Relaxed surfaces of ZrHf3N (Pmn21)

Miller indices refer to the conventional cell with roughly a = 6.5 Å, b = 5.6 Å, c = 5.1 Å. A slab's termination, or an adsorbate's site, needn't be the most stable one. Unless it was free, the lattice is the bulk crystal's, which may come from another functional.

A (010) slab (12 Hf, 4 N and 4 Zr atoms), relaxed in RPBE:
20
Lattice="5.2061 0 0 0 6.4886 0 0 0 24.4811" pbc="T T F"
Hf 2.679 0 7.612
Zr 2.539 3.244 7.57
Hf 0.021 1.627 8.57
Hf 0.021 4.862 8.57
N 3.913 0 9.376
N 1.316 3.244 9.406
Hf 2.625 1.628 10.257
Hf 2.625 4.86 10.257
Zr 5.205 0 11.279
Hf 0.037 3.244 11.27
Hf 2.64 0 13.211
Zr 2.602 3.244 13.202
Hf 0.022 1.616 14.224
Hf 0.022 4.873 14.224
N 3.919 0 15.075
N 1.31 3.244 15.105
Hf 2.624 1.618 15.911
Hf 2.624 4.871 15.911
Zr 5.142 0 16.912
Hf 0.076 3.244 16.869

A (010) slab with H added as an adsorbate (1 H, 12 Hf, 4 N and 4 Zr atoms), relaxed in RPBE with the first 12 atoms held:
21
Lattice="5.2061 0 0 0 6.4886 0 0 0 24.4811" pbc="T T F"
Zr 2.539 3.244 6.32
Hf 2.679 0 6.362
Hf 0.021 1.627 7.32
Hf 0.021 4.862 7.32
N 3.913 0 8.126
N 1.316 3.244 8.156
Hf 2.625 1.628 9.007
Hf 2.625 4.86 9.007
Zr 5.205 0 10.029
Hf 0.037 3.244 10.02
Hf 2.64 0 11.961
Zr 2.602 3.244 11.952
Hf 0.016 1.62 12.98
Hf 0.021 4.871 13.005
N 1.302 3.259 13.87
N 3.925 6.474 13.851
Hf 2.617 1.62 14.615
Hf 2.622 4.867 14.655
Zr 5.143 0.106 15.721
Hf 0.071 3.138 15.682
H 5.202 1.671 17.059

A (010) slab with H added as an adsorbate (1 H, 12 Hf, 4 N and 4 Zr atoms), relaxed in RPBE with the first 12 atoms held:
21
Lattice="5.2061 0 0 0 6.4886 0 0 0 24.4811" pbc="T T F"
Zr 2.539 3.244 6.32
Hf 2.679 0 6.362
Hf 0.021 1.627 7.32
Hf 0.021 4.862 7.32
N 3.913 0 8.126
N 1.316 3.244 8.156
Hf 2.625 1.628 9.007
Hf 2.625 4.86 9.007
Zr 5.205 0 10.029
Hf 0.037 3.244 10.02
Hf 2.64 0 11.961
Zr 2.602 3.244 11.952
Hf 0.033 1.613 12.953
Hf 5.204 4.864 12.981
N 3.923 0.014 13.824
N 1.316 3.242 13.865
Hf 2.609 4.885 14.646
Hf 2.623 1.613 14.702
Zr 0.001 0.045 15.634
Hf 0.039 3.24 15.608
H 1.216 1.699 16.335
